Li2ScInTe4 (Fdd2)

This crystal was modelled from LiScTe2 (P-3m1; itself a constructed crystal) by rearranging the Li and Sc atoms into a pattern of space group Pnnm, then replacing 50% of the Sc by In in an ordered pattern.

Our DFT code relaxed the cell in HSE06, with our DFT code's soft PAW datasets, plane waves to 420 eV, Gaussian smearing of 0.02 eV. A copy was also relaxed with r2SCAN (our DFT code) and the machine-learned potential PET-OMAD-S.

Computing times, on virtual CPUs of a shared AMD EPYC server
Method | k-points | One run
HSE06 (our DFT code) | 4×4×4 | 1.9 min on 6 CPUs
HSE06 (VASP) | 2×2×2 | not given
r2SCAN (our DFT code) | 4×4×4 | 2.1 min on 1 CPU
r2SCAN+rVV10 (VASP) | 4×4×4 | not given
MS0 (VASP) | 4×4×4 | not given
HISS+SOC (our DFT code) | 2×2×2 | 1.9 min on 6 CPUs
PET-OMAD-S | n/a | under 1 s on 1 CPU
One run is the wall time to compute the 16-atom cell from scratch, at fixed geometry with those k-points, plus any analysis of its bands, orbitals and charges, which differs between methods. Semilocal runs correct the energies, forces and stresses of HSE06 (VASP) for a coarse k-mesh, and a single run's time leaves them out.

Spin-orbit coupling is left out of the properties listed below, though the crystal holds Te.

data_Li2ScInTe4
_symmetry_space_group_name_H-M 'Fdd2'
_symmetry_Int_Tables_number 43
_cell_length_a 13.707
_cell_length_b 14.479
_cell_length_c 8.459
_cell_angle_alpha 90
_cell_angle_beta 90
_cell_angle_gamma 90
loop_
_atom_site_label
_atom_site_fract_x
_atom_site_fract_y
_atom_site_fract_z
Li1 0.247 0.0021 0.2489
In1 0 0 0.2481
Sc1 0 0 0.7538
Te1 0.1178 0.0822 0.5041
Te2 0.1294 0.3339 0.246

Property | HSE06 | r2SCAN | PET-OMAD-S
Band gap (eV) | 0.48 | 0.26 | n/a
Formation energy (eV/atom) | −0.978 | −0.993 | −0.829
Volume per atom (Å³) | 26.23 | 26.60 | 25.58
Bulk modulus (GPa) | n/a | n/a | 40
Shear modulus (GPa) | n/a | n/a | 19

In HSE06 the gap is direct in this ordered cell; the valence edge is mainly Te p; the conduction edge is mainly Te p and In s. LDA in the program GPAW disagrees on the band gap, giving 0.00 eV.

At 0 K, PBEsol in our DFT code finds no imaginary vibration at the zone centre. Its HSE06 energy of mixing from LiScTe2 and LiInTe2 in the Pnnm structure is +14 meV/atom.